Relaxed structures: P-3m1 HfS2(0001) on P21/c La2SiO5(10-1)

12 cells of HfS2(0001) on 2 of La2SiO5(10-1), with [11-20] along [010]; the film is strained by +3.3% and +2.7% in the plane and −1.9% along its normal. The learned potential PET-MAD placed the film on the substrate, for up to three pairs of terminations. DFT then relaxed up to 6 Å on each side of the interface, with the rest of the substrate held and the rest of the film rigid, and the same atoms of each slab alone.

The interface (48 Hf, 48 La, 120 O, 96 S and 24 Si atoms), relaxed in r2SCAN+rVV10:
336
Lattice="7.5015 0 0 0 19.363 0 0 0 53.76" pbc="T T F"
O 0.63 5.784 6.662
O 0.63 15.466 6.662
O 3.933 2.327 6.937
O 3.933 12.009 6.937
O 2.765 9.475 7.09
O 2.765 19.157 7.09
O 5.666 4.455 7.215
O 5.666 14.136 7.215
O 6.577 9.468 7.317
O 6.577 19.149 7.317
La 2.704 4.431 7.503
La 2.704 14.112 7.503
La 0.912 8.067 7.584
La 0.912 17.749 7.584
Si 6.987 5.23 7.703
Si 6.987 14.911 7.703
Si 3.107 1.221 7.797
Si 3.107 10.903 7.797
La 6.189 2.09 7.979
La 4.736 8.185 7.997
La 6.189 11.771 7.979
La 4.736 17.867 7.997
O 2.886 6.65 8.284
O 2.886 16.331 8.284
O 1.835 1.996 8.399
O 1.835 11.678 8.399
O 0.354 4.16 8.609
O 6.573 6.587 8.555
O 0.354 13.842 8.609
O 6.573 16.269 8.555
O 4.261 0.769 8.915
O 4.261 10.451 8.915
O 3.221 4.271 9.785
O 3.221 13.953 9.785
O 7.186 0.875 10.085
O 0.989 8.155 10.083
O 7.186 10.556 10.085
O 0.989 17.836 10.083
O 5.615 2.994 10.251
O 4.704 7.979 10.34
O 5.615 12.675 10.251
O 4.704 17.66 10.34
La 1.105 2.954 10.595
La 1.105 12.635 10.595
La 2.807 6.578 10.727
La 2.807 16.26 10.727
Si 4.332 3.73 10.877
Si 0.565 9.488 10.948
Si 4.332 13.412 10.877
Si 0.565 19.169 10.948
La 6.574 6.623 11.086
La 6.574 16.304 11.086
La 4.902 0.577 11.219
La 4.902 10.259 11.219
O 0.968 5.253 11.494
O 0.968 14.934 11.494
O 1.84 0.545 11.579
O 1.84 10.227 11.579
O 4.744 5.077 11.709
O 4.744 14.759 11.709
O 3.47 2.673 11.778
O 3.47 12.355 11.778
O 6.971 8.917 12.037
O 6.971 18.598 12.037
O 0.531 2.815 12.974
O 0.531 12.496 12.974
O 4.032 9.059 13.234
O 4.032 18.74 13.234
O 2.757 6.654 13.303
O 2.757 16.336 13.303
O 5.646 1.493 13.439
O 5.646 11.175 13.439
O 6.553 6.493 13.521
O 6.553 16.174 13.521
La 2.596 1.499 13.809
La 2.596 11.18 13.809
La 0.935 5.102 13.922
La 0.935 14.784 13.922
Si 6.917 2.261 14.055
Si 3.166 8.004 14.141
Si 6.917 11.942 14.055
Si 3.166 17.686 14.141
La 4.686 5.163 14.274
La 4.686 14.844 14.274
La 6.347 8.767 14.388
La 6.347 18.448 14.388
O 2.802 3.772 14.675
O 2.802 13.454 14.675
O 1.895 8.772 14.757
O 1.895 18.454 14.757
O 6.508 3.611 14.893
O 6.508 13.292 14.893
O 0.281 1.207 14.963
O 0.281 10.888 14.963
O 4.281 7.45 15.222
O 4.281 17.132 15.222
O 3.22 1.348 16.159
O 3.22 11.03 16.159
O 7.221 7.592 16.418
O 7.221 17.274 16.418
O 0.994 5.188 16.488
O 0.994 14.87 16.488
O 5.607 0.027 16.623
O 5.607 9.708 16.623
O 4.699 5.026 16.705
O 4.699 14.708 16.705
La 1.155 0.032 16.993
La 1.155 9.714 16.993
La 2.816 3.636 17.106
La 2.816 13.317 17.106
Si 4.335 0.795 17.239
Si 4.335 10.476 17.239
Si 0.585 6.538 17.326
Si 0.585 16.219 17.326
La 6.566 3.697 17.459
La 6.566 13.378 17.459
La 4.905 7.3 17.572
La 4.905 16.982 17.572
O 0.948 2.306 17.86
O 1.856 7.306 17.942
O 0.948 11.987 17.86
O 1.856 16.987 17.942
O 4.744 2.144 18.077
O 3.47 9.422 18.147
O 4.744 11.826 18.077
O 3.47 19.103 18.147
O 6.971 5.984 18.406
O 6.971 15.665 18.406
O 0.531 9.563 19.343
O 0.531 19.245 19.343
O 4.03 6.109 19.582
O 4.02 15.791 19.612
O 2.776 3.699 19.687
O 2.781 13.379 19.702
O 5.652 8.242 19.822
O 5.65 17.919 19.817
O 6.556 3.535 19.889
O 6.552 13.22 19.896
La 2.6 8.22 20.157
La 2.594 17.899 20.166
La 0.935 2.159 20.291
La 0.936 11.842 20.296
Si 6.936 8.988 20.436
Si 6.932 18.668 20.432
Si 3.179 5.063 20.499
Si 3.168 14.741 20.526
La 4.697 2.221 20.646
La 4.698 11.907 20.661
La 6.396 5.845 20.771
La 6.387 15.524 20.785
O 2.819 0.81 21.055
O 1.906 5.817 21.123
O 2.819 10.493 21.055
O 1.884 15.481 21.149
O 6.512 0.641 21.297
O 0.326 7.914 21.288
O 6.518 10.319 21.312
O 0.315 17.595 21.292
O 4.304 4.53 21.582
O 4.287 14.213 21.619
O 3.277 8.027 22.467
O 3.261 17.699 22.482
O 7.218 4.663 22.743
O 0.948 2.212 22.818
O 0.972 11.9 22.827
O 7.154 14.312 22.768
O 5.713 6.791 23.012
O 5.696 16.459 23.04
O 4.636 2.14 23.109
O 4.614 11.82 23.118
La 2.79 0.619 23.406
La 1.32 6.717 23.381
La 2.788 10.289 23.401
La 1.305 16.404 23.413
Si 4.419 7.562 23.585
Si 4.407 17.246 23.602
Si 0.561 3.584 23.653
Si 0.523 13.247 23.67
La 6.599 0.752 23.804
La 6.597 10.399 23.821
La 4.828 4.38 23.867
La 4.824 14.051 23.898
O 0.939 8.996 24.061
O 0.932 18.713 24.064
O 1.902 4.324 24.152
O 1.809 14.045 24.217
O 4.748 8.982 24.319
O 4.754 18.684 24.3
O 3.587 6.456 24.444
O 3.571 16.159 24.485
O 6.913 3.073 24.712
O 6.875 12.66 24.692
S 2.982 1.26 27.047
S 6.731 7.733 27.024
S 1.109 10.964 27.021
S 4.851 10.991 27.042
S 6.713 1.212 27.086
S 1.12 4.52 27.074
S 4.828 4.503 27.055
S 2.955 7.744 27.065
S 3.008 14.172 27.083
S 6.707 14.219 27.123
S 1.089 17.375 27.09
S 4.881 17.393 27.138
Hf 1.102 0.166 28.45
Hf 6.747 3.442 28.391
Hf 4.838 6.696 28.422
Hf 2.966 9.877 28.43
Hf 6.736 9.887 28.419
Hf 1.109 13.125 28.442
Hf 4.852 0.176 28.501
Hf 2.95 3.428 28.468
Hf 1.102 6.657 28.454
Hf 4.855 13.121 28.518
Hf 2.992 16.326 28.45
Hf 6.72 16.332 28.543
S 1.085 2.347 29.817
S 4.859 2.374 29.821
S 2.99 5.594 29.834
S 6.7 5.58 29.808
S 1.085 8.829 29.831
S 4.861 8.827 29.813
S 2.963 12.018 29.846
S 6.75 12.018 29.836
S 1.131 15.238 29.87
S 4.837 15.259 29.911
S 2.962 18.485 29.859
S 6.745 18.508 29.897
S 2.974 1.282 32.868
S 6.725 1.282 32.868
S 1.099 4.509 32.868
S 4.85 4.509 32.868
S 2.974 7.736 32.868
S 6.725 7.736 32.868
S 1.099 10.963 32.868
S 4.85 10.963 32.868
S 2.974 14.19 32.868
S 6.725 14.19 32.868
S 1.099 17.418 32.868
S 4.85 17.418 32.868
Hf 1.099 0.208 34.253
Hf 4.849 0.208 34.253
Hf 2.974 3.436 34.253
Hf 6.725 3.436 34.253
Hf 1.099 6.663 34.253
Hf 4.849 6.663 34.253
Hf 2.974 9.89 34.253
Hf 6.725 9.89 34.253
Hf 1.099 13.117 34.253
Hf 4.849 13.117 34.253
Hf 2.974 16.344 34.253
Hf 6.725 16.344 34.253
S 1.099 2.363 35.639
S 4.85 2.363 35.639
S 2.974 5.59 35.639
S 6.725 5.59 35.639
S 1.099 8.817 35.639
S 4.85 8.817 35.639
S 2.974 12.044 35.639
S 6.725 12.044 35.639
S 1.099 15.271 35.639
S 4.85 15.271 35.639
S 2.974 18.499 35.639
S 6.725 18.499 35.639
S 2.974 1.282 38.642
S 6.725 1.282 38.642
S 1.099 4.509 38.642
S 4.85 4.509 38.642
S 2.974 7.736 38.642
S 6.725 7.736 38.642
S 1.099 10.963 38.642
S 4.85 10.963 38.642
S 2.974 14.19 38.642
S 6.725 14.19 38.642
S 1.099 17.418 38.642
S 4.85 17.418 38.642
Hf 1.099 0.208 40.028
Hf 4.849 0.208 40.028
Hf 2.974 3.436 40.028
Hf 6.725 3.436 40.028
Hf 1.099 6.663 40.028
Hf 4.849 6.663 40.028
Hf 2.974 9.89 40.028
Hf 6.725 9.89 40.028
Hf 1.099 13.117 40.028
Hf 4.849 13.117 40.028
Hf 2.974 16.344 40.028
Hf 6.725 16.344 40.028
S 1.099 2.363 41.413
S 4.85 2.363 41.413
S 2.974 5.59 41.413
S 6.725 5.59 41.413
S 1.099 8.817 41.413
S 4.85 8.817 41.413
S 2.974 12.044 41.413
S 6.725 12.044 41.413
S 1.099 15.271 41.413
S 4.85 15.271 41.413
S 2.974 18.499 41.413
S 6.725 18.499 41.413
S 2.971 1.298 44.423
S 6.722 1.298 44.423
S 1.095 4.525 44.423
S 4.846 4.525 44.423
S 2.971 7.753 44.423
S 6.722 7.753 44.423
S 1.095 10.98 44.423
S 4.846 10.98 44.423
S 2.971 14.207 44.423
S 6.722 14.207 44.423
S 1.095 17.434 44.423
S 4.846 17.434 44.423
Hf 1.093 0.231 45.806
Hf 4.844 0.231 45.806
Hf 2.968 3.458 45.806
Hf 6.719 3.458 45.806
Hf 1.093 6.685 45.806
Hf 4.844 6.685 45.806
Hf 2.968 9.912 45.806
Hf 6.719 9.912 45.806
Hf 1.093 13.14 45.806
Hf 4.844 13.14 45.806
Hf 2.968 16.367 45.806
Hf 6.719 16.367 45.806
S 1.098 2.38 47.189
S 4.848 2.38 47.189
S 2.973 5.607 47.189
S 6.724 5.607 47.189
S 1.098 8.835 47.189
S 4.848 8.835 47.189
S 2.973 12.062 47.189
S 6.724 12.062 47.189
S 1.098 15.289 47.189
S 4.848 15.289 47.189
S 2.973 18.516 47.189
S 6.724 18.516 47.189

The strained slab of P-3m1 HfS2(0001) alone (48 Hf and 96 S atoms), relaxed in r2SCAN+rVV10:
144
Lattice="7.5015 0 0 0 19.363 0 0 0 33.6" pbc="T T F"
S 2.951 1.291 6.733
S 6.702 1.291 6.733
S 1.076 4.518 6.733
S 4.827 4.518 6.733
S 2.951 7.745 6.733
S 6.702 7.745 6.733
S 1.076 10.972 6.733
S 4.827 10.972 6.733
S 2.951 14.199 6.733
S 6.702 14.199 6.733
S 1.076 17.427 6.733
S 4.827 17.427 6.733
Hf 1.075 0.218 8.123
Hf 4.826 0.218 8.123
Hf 2.951 3.446 8.123
Hf 6.702 3.446 8.123
Hf 1.075 6.673 8.123
Hf 4.826 6.673 8.123
Hf 2.951 9.9 8.123
Hf 6.702 9.9 8.123
Hf 1.075 13.127 8.123
Hf 4.826 13.127 8.123
Hf 2.951 16.354 8.123
Hf 6.702 16.354 8.123
S 1.076 2.374 9.512
S 4.827 2.374 9.512
S 2.951 5.601 9.512
S 6.702 5.601 9.512
S 1.076 8.828 9.512
S 4.827 8.828 9.512
S 2.951 12.056 9.512
S 6.702 12.056 9.512
S 1.076 15.283 9.512
S 4.827 15.283 9.512
S 2.951 18.51 9.512
S 6.702 18.51 9.512
S 2.951 1.302 12.518
S 6.702 1.302 12.518
S 1.076 4.529 12.518
S 4.827 4.529 12.518
S 2.951 7.757 12.518
S 6.702 7.757 12.518
S 1.076 10.984 12.518
S 4.827 10.984 12.518
S 2.951 14.211 12.518
S 6.702 14.211 12.518
S 1.076 17.438 12.518
S 4.827 17.438 12.518
Hf 1.076 0.229 13.903
Hf 4.827 0.229 13.903
Hf 2.951 3.456 13.903
Hf 6.702 3.456 13.903
Hf 1.076 6.683 13.903
Hf 4.827 6.683 13.903
Hf 2.951 9.911 13.903
Hf 6.702 9.911 13.903
Hf 1.076 13.138 13.903
Hf 4.827 13.138 13.903
Hf 2.951 16.365 13.903
Hf 6.702 16.365 13.903
S 1.076 2.383 15.288
S 4.827 2.383 15.288
S 2.952 5.611 15.288
S 6.702 5.611 15.288
S 1.076 8.838 15.288
S 4.827 8.838 15.288
S 2.952 12.065 15.288
S 6.702 12.065 15.288
S 1.076 15.292 15.288
S 4.827 15.292 15.288
S 2.952 18.519 15.288
S 6.702 18.519 15.288
S 2.951 1.302 18.292
S 6.702 1.302 18.292
S 1.076 4.529 18.292
S 4.827 4.529 18.292
S 2.951 7.757 18.292
S 6.702 7.757 18.292
S 1.076 10.984 18.292
S 4.827 10.984 18.292
S 2.951 14.211 18.292
S 6.702 14.211 18.292
S 1.076 17.438 18.292
S 4.827 17.438 18.292
Hf 1.076 0.229 19.677
Hf 4.827 0.229 19.677
Hf 2.951 3.456 19.677
Hf 6.702 3.456 19.677
Hf 1.076 6.683 19.677
Hf 4.827 6.683 19.677
Hf 2.951 9.911 19.677
Hf 6.702 9.911 19.677
Hf 1.076 13.138 19.677
Hf 4.827 13.138 19.677
Hf 2.951 16.365 19.677
Hf 6.702 16.365 19.677
S 1.076 2.383 21.062
S 4.827 2.383 21.062
S 2.952 5.611 21.062
S 6.702 5.611 21.062
S 1.076 8.838 21.062
S 4.827 8.838 21.062
S 2.952 12.065 21.062
S 6.702 12.065 21.062
S 1.076 15.292 21.062
S 4.827 15.292 21.062
S 2.952 18.519 21.062
S 6.702 18.519 21.062
S 2.948 1.319 24.073
S 6.699 1.319 24.073
S 1.073 4.546 24.073
S 4.823 4.546 24.073
S 2.948 7.773 24.073
S 6.699 7.773 24.073
S 1.073 11 24.073
S 4.823 11 24.073
S 2.948 14.227 24.073
S 6.699 14.227 24.073
S 1.073 17.455 24.073
S 4.823 17.455 24.073
Hf 1.07 0.252 25.456
Hf 4.821 0.252 25.456
Hf 2.946 3.479 25.456
Hf 6.696 3.479 25.456
Hf 1.07 6.706 25.456
Hf 4.821 6.706 25.456
Hf 2.946 9.933 25.456
Hf 6.696 9.933 25.456
Hf 1.07 13.16 25.456
Hf 4.821 13.16 25.456
Hf 2.946 16.387 25.456
Hf 6.696 16.387 25.456
S 1.075 2.401 26.838
S 4.826 2.401 26.838
S 2.95 5.628 26.838
S 6.701 5.628 26.838
S 1.075 8.855 26.838
S 4.826 8.855 26.838
S 2.95 12.082 26.838
S 6.701 12.082 26.838
S 1.075 15.309 26.838
S 4.826 15.309 26.838
S 2.95 18.537 26.838
S 6.701 18.537 26.838
